Relaxed point defects in VNi2 (Immm)

Each is one defect in a periodic cell, named by the atoms that it adds and removes. Nearby atoms may have rearranged, and its site needn't be the most stable one. Unless it was free, the lattice is the bulk crystal's, which may come from another functional.

One V vacancy (Ni48V23), relaxed in r2SCAN:
71
Lattice="-7.5031 7.0678 0 -7.5031 -7.0678 0 0 -7.0678 7.5351" pbc="T T T"
V -10.014 -3.521 0
V -7.503 -3.493 0
V -4.993 -3.521 0
V -12.74 0 0
V -10.049 0 0
V -7.503 0 0
V -4.958 0 0
V -2.267 0 0
V -10.014 3.521 0
V -7.503 3.493 0
V -4.993 3.521 0
Ni -8.725 -5.289 1.256
Ni -6.281 -5.289 1.256
Ni -13.784 -1.779 1.256
Ni -1.222 -1.779 1.256
Ni -11.283 -1.734 1.259
Ni -8.764 -1.743 1.27
Ni -6.242 -1.743 1.27
Ni -3.723 -1.734 1.259
Ni -11.283 1.734 1.259
Ni -8.764 1.743 1.27
Ni -6.242 1.743 1.27
Ni -3.723 1.734 1.259
Ni -9.971 -7.068 2.491
Ni -7.503 -7.068 2.463
Ni -5.035 -7.068 2.491
Ni -12.501 -3.542 2.49
Ni -10.008 -3.526 2.49
Ni -7.503 -3.516 2.502
Ni -4.998 -3.526 2.49
Ni -2.505 -3.542 2.49
Ni -10.011 0 2.513
Ni -7.503 0 2.515
Ni -4.995 0 2.513
Ni -7.503 3.516 2.502
V -8.752 -8.837 3.75
V -6.255 -8.837 3.75
V -8.752 -5.298 3.75
V -6.255 -5.298 3.75
V -11.255 -5.302 3.768
V -3.752 -5.302 3.768
V -11.255 -1.766 3.768
V -8.752 -1.77 3.785
V -6.255 -1.77 3.785
V -3.752 -1.766 3.768
V -8.752 1.77 3.785
V -6.255 1.77 3.785
Ni -7.503 -10.584 5.033
Ni -10.011 -7.068 5.022
Ni -7.503 -7.068 5.02
Ni -4.995 -7.068 5.022
Ni -7.503 -3.552 5.033
Ni -12.501 -3.526 5.045
Ni -10.008 -3.542 5.045
Ni -4.998 -3.542 5.045
Ni -2.505 -3.526 5.045
Ni -9.971 0 5.044
Ni -5.035 0 5.044
Ni -7.503 0 5.072
Ni -11.283 -8.802 6.276
Ni -8.764 -8.81 6.265
Ni -6.242 -8.81 6.265
Ni -3.723 -8.802 6.276
Ni -13.784 -5.289 6.279
Ni -11.283 -5.334 6.276
Ni -8.764 -5.325 6.265
Ni -6.242 -5.325 6.265
Ni -3.723 -5.334 6.276
Ni -1.222 -5.289 6.279
Ni -8.725 -1.779 6.279
Ni -6.281 -1.779 6.279

One Ni vacancy (Ni47V24), relaxed in r2SCAN:
71
Lattice="-7.5031 7.0678 0 -7.5031 -7.0678 0 0 -7.0678 7.5351" pbc="T T T"
V -7.503 -7.068 0.032
V -9.995 -3.544 0.006
V -7.503 -3.534 0.001
V -5.011 -3.544 0.006
V -10.011 0 -0.001
V -7.503 0 0.007
V -4.995 0 -0.001
V -9.995 3.544 0.006
V -7.503 3.534 0.001
V -5.011 3.544 0.006
Ni -8.745 -5.339 1.285
Ni -6.261 -5.339 1.285
Ni -11.252 -1.772 1.269
Ni -8.753 -1.767 1.27
Ni -6.254 -1.767 1.27
Ni -3.754 -1.772 1.269
Ni -13.764 -1.729 1.285
Ni -1.242 -1.729 1.285
Ni -11.252 1.772 1.269
Ni -8.753 1.767 1.27
Ni -6.254 1.767 1.27
Ni -3.754 1.772 1.269
Ni -7.503 -3.552 2.488
Ni -12.509 -3.53 2.501
Ni -10.001 -3.538 2.501
Ni -5.006 -3.538 2.501
Ni -2.497 -3.53 2.501
Ni -12.487 0 2.494
Ni -9.991 0 2.503
Ni -7.503 0 2.508
Ni -5.015 0 2.503
Ni -2.519 0 2.494
Ni -7.503 3.552 2.488
V -8.745 -8.792 3.738
V -6.261 -8.792 3.738
V -8.745 -5.344 3.738
V -6.261 -5.344 3.738
V -11.255 -5.296 3.769
V -3.751 -5.296 3.769
V -11.254 -1.772 3.769
V -8.745 -1.773 3.769
V -6.261 -1.773 3.769
V -3.752 -1.772 3.769
V -8.745 1.773 3.769
V -6.261 1.773 3.769
Ni -7.503 -10.577 5.019
Ni -12.505 -7.068 5.035
Ni -10 -7.068 5.024
Ni -7.503 -7.068 5.028
Ni -5.006 -7.068 5.024
Ni -2.501 -7.068 5.035
Ni -7.503 -3.559 5.019
Ni -12.513 -3.524 5.031
Ni -9.997 -3.544 5.031
Ni -5.009 -3.544 5.031
Ni -2.494 -3.524 5.031
Ni -7.503 0 5.056
Ni -11.256 -8.84 6.268
Ni -8.756 -8.831 6.267
Ni -6.251 -8.831 6.267
Ni -3.75 -8.84 6.268
Ni -13.761 -5.298 6.266
Ni -11.256 -5.296 6.268
Ni -8.756 -5.305 6.267
Ni -6.251 -5.305 6.267
Ni -3.75 -5.296 6.268
Ni -1.245 -5.298 6.266
Ni -8.749 -1.77 6.266
Ni -6.258 -1.77 6.266
V -12.505 -7.068 7.534
V -2.502 -7.068 7.534
